Relaxed structures from a DFT study of Ti on Ta's site at the top of the slip by 1/2[1-11] on (110) in Ta (Im-3m)

They can include metastable forms and reference structures, such as a clean host or a free molecule. Learned potentials proposed many of the starting structures, and made any amorphous part.

A guest at one site (Ta107Ti), relaxed in r2SCAN with the slip held:
108
Lattice="7.6326 -5.3971 0 1.9081 10.7941 0 -1.4311 0 21.1746" pbc="T T T"
Ta 5.724 -4.047 1.091
Ta 1.908 -1.349 1.091
Ta 4.77 -1.35 1.093
Ta 7.632 -1.349 1.094
Ta 0.953 1.349 1.092
Ta 3.817 1.348 1.091
Ta 6.68 1.35 1.092
Ta 2.861 4.047 1.092
Ta 5.724 4.048 1.091
Ta 8.587 4.049 1.091
Ta 1.908 6.747 1.094
Ta 4.77 6.746 1.093
Ta 3.817 -2.699 3.435
Ta 6.677 -2.697 3.437
Ta 0 0 3.431
Ta 2.862 -0.001 3.435
Ta 5.724 0.001 3.435
Ta 1.908 2.7 3.431
Ta 4.77 2.699 3.433
Ta 7.632 2.697 3.431
Ta 0.954 5.397 3.438
Ta 3.817 5.396 3.435
Ta 6.68 5.397 3.434
Ta 2.864 8.095 3.436
Ta 0.957 1.349 5.749
Ta 8.585 4.049 5.748
Ta 5.732 -4.049 5.764
Ta 1.901 -1.348 5.763
Ta 4.772 -1.348 5.756
Ta 7.631 -1.348 5.757
Ta 3.817 1.349 5.752
Ta 6.678 1.351 5.754
Ta 2.862 4.046 5.753
Ta 5.723 4.049 5.751
Ta 1.909 6.745 5.756
Ta 4.77 6.745 5.756
Ta 3.816 -2.698 8.102
Ta 6.681 -2.693 8.102
Ti 0.002 -0.003 8.052
Ta 2.863 -0.014 8.098
Ta 5.724 0.002 8.107
Ta 1.906 2.68 8.098
Ta 4.771 2.7 8.094
Ta 7.634 2.718 8.097
Ta 0.952 5.398 8.103
Ta 3.816 5.396 8.106
Ta 6.678 5.412 8.097
Ta 2.86 8.087 8.1
Ta 5.251 -2.707 10.581
Ta 1.422 0.011 10.556
Ta 4.284 0 10.586
Ta 7.152 -0.008 10.586
Ta 0.482 2.708 10.587
Ta 3.342 2.71 10.583
Ta 6.2 2.686 10.582
Ta 2.389 5.403 10.585
Ta 5.256 5.397 10.584
Ta 8.119 5.388 10.555
Ta 1.426 8.086 10.586
Ta 4.289 8.105 10.58
Ta 6.2 -1.352 12.931
Ta 3.338 -1.349 12.931
Ta -0.48 1.345 12.92
Ta 5.244 1.348 12.929
Ta 2.381 1.35 12.923
Ta 1.433 4.05 12.933
Ta 4.297 4.049 12.928
Ta 7.159 4.047 12.922
Ta 0.476 6.745 12.933
Ta 3.34 6.75 12.93
Ta 6.203 6.746 12.93
Ta 2.389 9.448 12.92
Ta 5.248 -2.701 15.248
Ta 1.43 0.001 15.244
Ta 4.292 -0.001 15.247
Ta 7.155 -0.002 15.249
Ta 0.477 2.697 15.245
Ta 3.339 2.699 15.247
Ta 6.202 2.699 15.246
Ta 2.386 5.399 15.248
Ta 5.249 5.398 15.246
Ta 8.111 5.396 15.243
Ta 1.432 8.097 15.245
Ta 4.292 8.097 15.248
Ta 6.201 -1.35 17.591
Ta 3.34 -1.349 17.59
Ta -0.476 1.35 17.588
Ta 5.247 1.348 17.589
Ta 2.386 1.35 17.59
Ta 1.43 4.048 17.591
Ta 4.293 4.048 17.589
Ta 7.154 4.047 17.589
Ta 0.477 6.747 17.591
Ta 3.339 6.747 17.591
Ta 6.202 6.746 17.59
Ta 2.384 9.445 17.588
Ta 5.248 -2.698 19.929
Ta 1.432 0 19.927
Ta 4.293 -0.001 19.929
Ta 7.156 0 19.929
Ta 0.477 2.698 19.928
Ta 3.339 2.698 19.927
Ta 6.201 2.698 19.927
Ta 2.385 5.398 19.928
Ta 5.247 5.397 19.927
Ta 8.11 5.397 19.926
Ta 1.431 8.096 19.928
Ta 4.293 8.096 19.929

A guest at one site (Ta107Ti), relaxed in r2SCAN with the slip held:
108
Lattice="7.6326 -5.3971 0 1.9081 10.7941 0 -1.4311 0 21.1746" pbc="T T T"
Ta 5.726 -4.046 1.095
Ta 7.632 -1.35 1.095
Ta 1.908 -1.349 1.096
Ta 4.77 -1.349 1.086
Ta 0.954 1.349 1.092
Ta 3.815 1.348 1.095
Ta 6.679 1.349 1.091
Ta 2.863 4.048 1.09
Ta 5.725 4.048 1.092
Ta 8.586 4.047 1.09
Ta 1.908 6.746 1.093
Ta 4.77 6.746 1.091
Ta 3.816 -2.698 3.434
Ta 6.69 -2.705 3.447
Ta -0.002 -0.003 3.427
Ta 2.852 0.006 3.447
Ta 5.724 0 3.433
Ta 1.911 2.701 3.427
Ta 4.771 2.698 3.432
Ta 7.633 2.701 3.435
Ta 0.954 5.397 3.433
Ta 3.816 5.394 3.435
Ta 6.678 5.398 3.432
Ta 2.862 8.095 3.433
Ta 1.91 -1.357 5.75
Ta 4.77 -1.349 5.749
Ti 0.954 1.351 5.747
Ta 5.725 4.048 5.748
Ta 1.908 6.746 5.748
Ta 5.718 -4.046 5.752
Ta 7.63 -1.342 5.751
Ta 3.823 1.347 5.751
Ta 6.678 1.347 5.75
Ta 2.851 4.031 5.755
Ta 8.598 4.064 5.755
Ta 4.771 6.748 5.751
Ta 3.819 -2.696 8.093
Ta 6.689 -2.703 8.088
Ta 0.001 -0.008 8.104
Ta 2.852 0.003 8.087
Ta 5.723 -0.001 8.093
Ta 1.907 2.705 8.105
Ta 4.769 2.7 8.097
Ta 7.632 2.7 8.095
Ta 0.954 5.4 8.097
Ta 3.817 5.396 8.095
Ta 6.679 5.396 8.097
Ta 2.862 8.092 8.097
Ta 5.25 -2.699 10.577
Ta 1.428 -0.004 10.579
Ta 4.29 0 10.576
Ta 7.154 0.001 10.58
Ta 0.48 2.702 10.58
Ta 3.339 2.698 10.585
Ta 6.2 2.698 10.579
Ta 2.387 5.397 10.581
Ta 5.25 5.396 10.579
Ta 8.108 5.398 10.584
Ta 1.43 8.096 10.58
Ta 4.295 8.094 10.579
Ta 3.34 -1.35 12.928
Ta 6.201 -1.348 12.928
Ta 2.384 1.348 12.93
Ta 5.246 1.348 12.927
Ta -0.477 1.351 12.93
Ta 1.432 4.047 12.929
Ta 4.294 4.048 12.93
Ta 7.155 4.048 12.929
Ta 0.477 6.746 12.927
Ta 3.34 6.747 12.927
Ta 6.203 6.747 12.927
Ta 2.384 9.445 12.929
Ta 5.248 -2.698 15.247
Ta 1.431 0 15.248
Ta 4.293 0 15.247
Ta 7.156 0.001 15.247
Ta 0.477 2.699 15.248
Ta 3.34 2.699 15.248
Ta 6.201 2.699 15.248
Ta 2.386 5.397 15.247
Ta 5.247 5.397 15.248
Ta 8.11 5.397 15.248
Ta 1.43 8.095 15.248
Ta 4.293 8.095 15.247
Ta 3.339 -1.349 17.591
Ta 6.202 -1.349 17.59
Ta -0.478 1.349 17.591
Ta 2.385 1.35 17.59
Ta 5.247 1.349 17.591
Ta 1.432 4.048 17.591
Ta 4.293 4.048 17.59
Ta 7.156 4.047 17.59
Ta 0.477 6.746 17.59
Ta 3.34 6.747 17.59
Ta 6.202 6.746 17.59
Ta 2.385 9.444 17.59
Ta 5.248 -2.699 19.928
Ta 1.431 0 19.928
Ta 4.293 0 19.929
Ta 7.155 -0.001 19.929
Ta 0.477 2.697 19.928
Ta 3.339 2.698 19.929
Ta 6.202 2.699 19.929
Ta 2.385 5.397 19.929
Ta 5.247 5.399 19.929
Ta 8.11 5.398 19.928
Ta 1.431 8.096 19.93
Ta 4.293 8.096 19.929

A guest at one site (Ta107Ti), relaxed in r2SCAN with the slip held:
108
Lattice="7.6326 -5.3971 0 1.9081 10.7941 0 -1.4311 0 21.1746" pbc="T T T"
Ta 5.735 -4.054 1.103
Ta 4.769 -1.35 1.092
Ta 1.898 -1.343 1.103
Ta 7.631 -1.349 1.092
Ta 3.817 1.348 1.092
Ta 0.956 1.352 1.086
Ta 6.679 1.35 1.091
Ta 2.862 4.047 1.091
Ta 5.724 4.049 1.092
Ta 8.584 4.045 1.085
Ta 1.909 6.746 1.092
Ta 4.772 6.747 1.092
Ta 3.816 -2.699 3.431
Ta 6.677 -2.693 3.433
Ti 0 -0.002 3.433
Ta 2.866 0.001 3.432
Ta 5.723 -0.001 3.432
Ta 1.9 2.687 3.432
Ta 4.77 2.698 3.433
Ta 7.641 2.711 3.432
Ta 0.954 5.397 3.432
Ta 3.818 5.398 3.431
Ta 6.675 5.396 3.432
Ta 2.864 8.091 3.432
Ta 5.735 -4.055 5.738
Ta 4.771 -1.35 5.746
Ta 1.897 -1.342 5.738
Ta 7.632 -1.35 5.749
Ta 3.817 1.348 5.75
Ta 6.68 1.351 5.749
Ta 2.861 4.046 5.748
Ta 5.724 4.049 5.75
Ta 1.909 6.747 5.749
Ta 4.77 6.747 5.746
Ta 0.957 1.351 5.754
Ta 8.583 4.046 5.754
Ta 3.817 -2.698 8.101
Ta 6.678 -2.7 8.094
Ta 0 0 8.097
Ta 2.862 -0.001 8.094
Ta 5.725 0 8.097
Ta 1.909 2.697 8.098
Ta 4.77 2.698 8.096
Ta 7.631 2.7 8.098
Ta 0.954 5.398 8.095
Ta 3.816 5.398 8.096
Ta 6.678 5.398 8.093
Ta 2.862 8.097 8.094
Ta 5.248 -2.699 10.581
Ta 1.431 -0.001 10.582
Ta 4.293 -0.001 10.58
Ta 7.155 -0.001 10.581
Ta 0.477 2.698 10.581
Ta 3.34 2.7 10.581
Ta 6.202 2.698 10.58
Ta 2.385 5.398 10.58
Ta 5.248 5.397 10.58
Ta 8.11 5.398 10.581
Ta 1.432 8.097 10.581
Ta 4.293 8.095 10.581
Ta 3.339 -1.349 12.93
Ta 6.201 -1.35 12.93
Ta -0.477 1.349 12.93
Ta 2.386 1.35 12.93
Ta 5.248 1.349 12.93
Ta 1.431 4.047 12.93
Ta 4.293 4.048 12.93
Ta 7.155 4.048 12.929
Ta 0.477 6.746 12.93
Ta 3.339 6.747 12.929
Ta 6.201 6.746 12.929
Ta 2.385 9.445 12.93
Ta 5.248 -2.698 15.249
Ta 1.431 0 15.248
Ta 4.294 0 15.248
Ta 7.156 0 15.248
Ta 0.478 2.699 15.249
Ta 3.339 2.698 15.247
Ta 6.201 2.699 15.248
Ta 2.385 5.397 15.248
Ta 5.247 5.397 15.248
Ta 8.109 5.397 15.249
Ta 1.431 8.095 15.249
Ta 4.293 8.096 15.249
Ta 3.34 -1.35 17.592
Ta 6.201 -1.35 17.592
Ta -0.477 1.348 17.591
Ta 2.385 1.348 17.592
Ta 5.248 1.35 17.592
Ta 1.431 4.047 17.592
Ta 4.293 4.049 17.591
Ta 7.156 4.049 17.591
Ta 0.478 6.747 17.592
Ta 3.339 6.747 17.592
Ta 6.202 6.746 17.59
Ta 2.385 9.445 17.591
Ta 5.247 -2.699 19.932
Ta 1.43 -0.002 19.932
Ta 4.293 0 19.929
Ta 7.155 0 19.93
Ta 0.478 2.699 19.928
Ta 3.339 2.698 19.93
Ta 6.201 2.698 19.927
Ta 2.385 5.397 19.929
Ta 5.249 5.399 19.931
Ta 8.11 5.397 19.929
Ta 1.432 8.096 19.932
Ta 4.293 8.095 19.925

A guest at one site (Ta107Ti), relaxed in r2SCAN with the slip held:
108
Lattice="7.6326 -5.3971 0 1.9081 10.7941 0 -1.4311 0 21.1746" pbc="T T T"
Ta 5.719 -4.047 1.09
Ta 1.911 -1.356 1.089
Ta 4.77 -1.349 1.091
Ta 7.63 -1.343 1.09
Ti 0.953 1.35 1.09
Ta 3.822 1.348 1.089
Ta 6.678 1.349 1.091
Ta 2.854 4.035 1.09
Ta 5.725 4.048 1.09
Ta 8.596 4.06 1.09
Ta 1.908 6.746 1.09
Ta 4.772 6.747 1.09
Ta 3.817 -2.698 3.43
Ta 6.688 -2.705 3.42
Ta -0.003 -0.004 3.436
Ta 2.853 0.006 3.42
Ta 5.724 0 3.43
Ta 1.911 2.701 3.437
Ta 4.771 2.698 3.431
Ta 7.633 2.699 3.431
Ta 0.953 5.398 3.43
Ta 3.816 5.396 3.431
Ta 6.678 5.398 3.431
Ta 2.863 8.095 3.43
Ta 5.725 -4.047 5.746
Ta 7.632 -1.35 5.746
Ta 1.908 -1.349 5.746
Ta 0.954 1.349 5.748
Ta 3.816 1.349 5.746
Ta 6.679 1.349 5.748
Ta 5.725 4.048 5.748
Ta 1.908 6.746 5.747
Ta 4.77 6.746 5.748
Ta 4.77 -1.349 5.752
Ta 2.863 4.048 5.75
Ta 8.586 4.047 5.75
Ta 3.816 -2.698 8.096
Ta 6.68 -2.699 8.097
Ta 0.001 0 8.097
Ta 2.862 0.001 8.097
Ta 5.724 -0.001 8.096
Ta 1.908 2.698 8.098
Ta 4.771 2.698 8.097
Ta 7.633 2.699 8.097
Ta 0.952 5.397 8.096
Ta 3.816 5.397 8.097
Ta 6.679 5.398 8.096
Ta 2.863 8.096 8.096
Ta 5.248 -2.698 10.581
Ta 1.431 0 10.582
Ta 4.293 0 10.582
Ta 7.156 0 10.581
Ta 0.477 2.699 10.582
Ta 3.34 2.698 10.582
Ta 6.201 2.699 10.582
Ta 2.386 5.397 10.582
Ta 5.248 5.397 10.582
Ta 8.109 5.398 10.582
Ta 1.431 8.096 10.582
Ta 4.293 8.095 10.581
Ta 3.339 -1.35 12.931
Ta 6.202 -1.349 12.93
Ta -0.477 1.35 12.93
Ta 2.385 1.349 12.93
Ta 5.247 1.349 12.931
Ta 1.432 4.049 12.931
Ta 4.293 4.048 12.93
Ta 7.155 4.047 12.93
Ta 0.477 6.746 12.93
Ta 3.339 6.747 12.931
Ta 6.202 6.747 12.93
Ta 2.385 9.445 12.93
Ta 5.248 -2.699 15.249
Ta 1.431 0 15.249
Ta 4.294 -0.001 15.25
Ta 0.477 2.698 15.249
Ta 3.34 2.698 15.249
Ta 2.384 5.397 15.25
Ta 5.247 5.398 15.249
Ta 8.11 5.398 15.249
Ta 1.432 8.096 15.25
Ta 4.293 8.096 15.25
Ta 7.155 0 15.25
Ta 6.202 2.699 15.25
Ta 3.339 -1.349 17.588
Ta 6.201 -1.35 17.595
Ta -0.477 1.349 17.592
Ta 2.384 1.348 17.595
Ta 5.247 1.349 17.592
Ta 1.432 4.048 17.59
Ta 4.293 4.048 17.593
Ta 7.155 4.048 17.59
Ta 0.477 6.746 17.593
Ta 3.34 6.746 17.592
Ta 6.203 6.747 17.594
Ta 2.386 9.446 17.594
Ta 5.258 -2.705 19.941
Ta 1.422 0.006 19.94
Ta 4.292 -0.001 19.931
Ta 7.154 0.001 19.929
Ta 0.48 2.702 19.923
Ta 3.34 2.697 19.928
Ta 6.202 2.7 19.929
Ta 2.385 5.396 19.928
Ta 5.247 5.398 19.928
Ta 8.107 5.394 19.923
Ta 1.432 8.095 19.928
Ta 4.294 8.096 19.931

A guest at one site (Ta107Ti), relaxed in r2SCAN with the slip held:
108
Lattice="7.6326 -5.3971 0 1.9081 10.7941 0 -1.4311 0 21.1746" pbc="T T T"
Ta 5.725 -4.047 1.088
Ta 1.905 -1.352 1.095
Ta 7.632 -1.35 1.087
Ta 4.76 -1.343 1.077
Ta 0.964 1.343 1.077
Ta 6.679 1.348 1.089
Ta 3.819 1.352 1.096
Ta 2.861 4.049 1.089
Ta 5.724 4.046 1.089
Ta 8.586 4.049 1.089
Ta 1.909 6.748 1.089
Ta 4.771 6.746 1.088
Ta 3.817 -2.698 3.427
Ta 6.679 -2.699 3.435
Ta 0 0.001 3.428
Ta 2.862 0 3.431
Ta 5.724 -0.002 3.428
Ta 1.908 2.698 3.428
Ta 4.771 2.699 3.433
Ta 7.633 2.698 3.43
Ta 0.954 5.398 3.43
Ta 3.817 5.397 3.429
Ta 6.678 5.397 3.43
Ta 2.862 8.095 3.432
Ta 5.724 -4.048 5.749
Ta 1.909 -1.348 5.749
Ta 4.77 -1.349 5.749
Ta 7.633 -1.35 5.748
Ta 0.954 1.35 5.749
Ta 3.816 1.348 5.75
Ta 6.679 1.348 5.749
Ta 2.862 4.047 5.749
Ta 5.724 4.047 5.749
Ta 8.586 4.048 5.749
Ta 1.909 6.747 5.749
Ta 4.771 6.747 5.748
Ta 3.817 -2.698 8.098
Ta 6.678 -2.699 8.097
Ta 0 0 8.098
Ta 2.863 0.001 8.098
Ta 5.725 0 8.098
Ta 1.908 2.699 8.098
Ta 4.769 2.699 8.098
Ta 7.633 2.698 8.098
Ta 0.954 5.397 8.097
Ta 3.816 5.397 8.098
Ta 6.678 5.397 8.098
Ta 2.862 8.095 8.097
Ta 5.248 -2.698 10.583
Ta 1.431 -0.001 10.583
Ta 4.293 0 10.582
Ta 7.156 0 10.582
Ta 0.477 2.698 10.582
Ta 3.339 2.699 10.583
Ta 6.201 2.699 10.582
Ta 2.386 5.397 10.582
Ta 5.247 5.398 10.583
Ta 8.109 5.397 10.582
Ta 1.432 8.095 10.583
Ta 4.293 8.095 10.582
Ta 3.339 -1.35 12.931
Ta 6.202 -1.349 12.932
Ta -0.477 1.349 12.931
Ta 2.385 1.348 12.931
Ta 5.248 1.349 12.931
Ta 1.43 4.047 12.932
Ta 4.293 4.047 12.931
Ta 7.155 4.049 12.931
Ta 0.477 6.747 12.932
Ta 3.34 6.747 12.932
Ta 6.201 6.747 12.932
Ta 2.386 9.446 12.931
Ta 5.247 -2.699 15.245
Ta 1.431 0 15.249
Ta 3.339 2.699 15.248
Ta 6.202 2.699 15.25
Ta 1.431 8.095 15.247
Ta 4.293 -0.001 15.253
Ta 7.156 0 15.25
Ta 0.477 2.698 15.253
Ta 2.385 5.397 15.251
Ta 5.247 5.396 15.25
Ta 8.111 5.399 15.252
Ta 4.294 8.096 15.253
Ta 6.2 -1.35 17.592
Ta 3.33 -1.343 17.604
Ta -0.467 1.343 17.603
Ta 5.248 1.349 17.591
Ta 2.388 1.352 17.586
Ta 1.43 4.048 17.592
Ta 4.292 4.046 17.591
Ta 7.155 4.049 17.591
Ta 0.478 6.748 17.591
Ta 3.34 6.745 17.591
Ta 6.202 6.747 17.593
Ta 2.383 9.442 17.585
Ta 5.247 -2.699 19.927
Ti 1.431 0 19.927
Ta 4.299 0 19.927
Ta 7.154 -0.001 19.927
Ta 0.475 2.705 19.928
Ta 3.33 2.685 19.928
Ta 6.201 2.699 19.927
Ta 2.385 5.397 19.927
Ta 5.249 5.398 19.928
Ta 8.103 5.397 19.927
Ta 1.441 8.109 19.927
Ta 4.296 8.089 19.927
